MoWOsTe4 (P-1)

This crystal was derived from Mo2RuTe4 (P-1; itself a constructed crystal) by replacing Ru by Os, then replacing 50% of the Mo by W in an ordered pattern.

Our DFT code relaxed the cell in HSE06, with our DFT code's soft PAW datasets, plane waves to 420 eV, Gaussian smearing of 0.02 eV. A copy was also relaxed with r2SCAN (our DFT code).

Computing times, on virtual CPUs of a shared AMD EPYC server
Method | k-points | One run
HSE06 (our DFT code) | 4×4×4 | 80 s on 6 CPUs
HSE06 (VASP) | 2×2×2 | not given
r2SCAN (our DFT code) | 4×4×4 | 88 s on 2 CPUs
r2SCAN+rVV10 (VASP) | 4×4×4 | not given
mBEEF (VASP) | 4×4×4 | not given
CAM-B3LYP (VASP) | 2×2×2 | not given
One run is the wall time to compute the 14-atom cell from scratch, at fixed geometry with those k-points, plus any analysis of its bands, orbitals and charges, which differs between methods. Semilocal runs correct the energies, forces and stresses of HSE06 (VASP) for a coarse k-mesh, and a single run's time leaves them out.

Spin-orbit coupling is left out of the properties listed below, though the crystal holds Os, Te and W.

The crystal is triclinic (P-1). Its primitive cell in POSCAR format:
MoWOsTe4
1.0
7.1028 -0.0487 0.0036
-0.5141 7.0436 -0.0723
-0.5095 -0.3931 7.1742
W Mo Os Te
2 2 2 8
Direct
0.083 0.7487 0.4508
0.917 0.2513 0.5492
0.2524 0.4628 0.5887
0.7476 0.5372 0.4113
0.0495 0.4085 0.2494
0.9505 0.5915 0.7506
0.1167 0.2903 0.8889
0.8833 0.7097 0.1111
0.2346 0.1237 0.3812
0.7654 0.8763 0.6188
0.2815 0.8002 0.7884
0.7185 0.1998 0.2116
0.3779 0.6234 0.2693
0.6221 0.3766 0.7307

At 0 K, the machine-learned potential PET-OMAD-S finds no imaginary vibration in a supercell of 28 atoms. Its HSE06 energy of mixing from Mo2OsTe4 and W2OsTe4 in the P-1 structure is −4 meV/atom.

Method | Band gap (eV) | Formation energy (eV/atom) | Volume per atom (Å³) | Harmonic-mean electron mass (m_e)
HSE06 | 0.78 | −0.267 | 25.61 | 0.745
r2SCAN | 0.49 | −0.227 | 26.04 | 0.735

In HSE06 the gap is indirect; the valence edge is mainly Te p. CAM-B3LYP typically makes a semiconductor's gap 2.5 eV too wide. The hybrid CAM-B3LYP in the program VASP disagrees on the band gap, giving 3.12 eV. PBEsol in the program VASP disagrees on the band gap, giving 0.19 eV.